Relaxed surfaces of Ir2YLa3 (R-3m)

Miller indices refer to the conventional cell with roughly a = 8.6 Å, c = 17.6 Å. A slab's termination, or an adsorbate's site, needn't be the most stable one. Unless it was free, the lattice is the bulk crystal's, which may come from another functional.

A (0001) slab (8 Ir, 12 La and 4 Y atoms), relaxed in RPBE:
24
Lattice="8.5983 0 0 -4.2992 7.4464 0 0 0 24.8837" pbc="T T F"
La 4.299 0.033 7.84
La 2.178 3.707 7.84
La 6.42 3.707 7.84
Y 0 0 8.013
Ir 0 4.964 9.228
Ir 2.154 1.244 9.311
Ir 6.444 1.244 9.311
Ir 4.299 4.959 9.311
Y 4.299 2.482 10.684
La 0 2.508 10.791
La -2.127 6.192 10.791
La 2.127 6.192 10.791
La 2.172 1.254 14.093
La 6.426 1.254 14.093
La 4.299 4.938 14.093
Y 0 4.964 14.2
Ir 0 2.487 15.573
Ir -2.145 6.203 15.573
Ir 2.145 6.203 15.573
Ir 4.299 2.482 15.656
Y 0 0 16.871
La -2.121 3.74 17.044
La 2.121 3.74 17.044
La 0 7.413 17.044

A (0001) slab with CO added as an adsorbate (1 C, 8 Ir, 12 La, 1 O and 4 Y atoms), relaxed in RPBE with the first 12 atoms held:
26
Lattice="8.5983 0 0 -4.2992 7.4464 0 0 0 24.8837" pbc="T T F"
La 4.299 0.033 6.59
La 2.178 3.707 6.59
La 6.42 3.707 6.59
Y 0 0 6.763
Ir 0 4.964 7.978
Ir 2.154 1.244 8.061
Ir 6.444 1.244 8.061
Ir 4.299 4.959 8.061
Y 4.299 2.482 9.434
La 0 2.508 9.541
La -2.127 6.192 9.541
La 2.127 6.192 9.541
La 2.187 1.281 12.821
La 6.412 1.281 12.821
La 4.299 4.963 12.8
Y 0 4.92 12.938
Ir -2.121 6.226 14.263
Ir 2.121 6.226 14.263
Ir 0 2.474 14.352
Ir 4.299 2.51 14.366
La 4.299 0.038 15.734
Y 4.299 7.395 15.665
La -2.133 3.834 15.866
La 2.134 3.834 15.866
C 0 2.163 16.463
O 0 3.237 17.217

A (0001) slab with CO added as an adsorbate (1 C, 8 Ir, 12 La, 1 O and 4 Y atoms), relaxed in RPBE with the first 12 atoms held:
26
Lattice="8.5983 0 0 -4.2992 7.4464 0 0 0 24.8837" pbc="T T F"
La 4.299 0.033 6.59
La 2.178 3.707 6.59
La 6.42 3.707 6.59
Y 0 0 6.763
Ir 0 4.964 7.978
Ir 2.154 1.244 8.061
Ir 6.444 1.244 8.061
Ir 4.299 4.959 8.061
Y 4.299 2.482 9.434
La 0 2.508 9.541
La -2.127 6.192 9.541
La 2.127 6.192 9.541
La 6.435 1.238 12.796
La 2.169 1.259 12.841
La 4.347 4.982 12.827
Y -0.043 5.013 12.937
Ir 2.146 6.193 14.236
Ir -0.022 2.498 14.268
Ir 4.338 2.499 14.341
Ir -2.162 6.239 14.362
Y 8.54 0.066 15.73
La -2.115 3.767 15.742
La 2.128 3.733 15.838
La 4.33 0.041 15.891
C 2.254 6.116 16.427
O 2.305 7.312 17.043
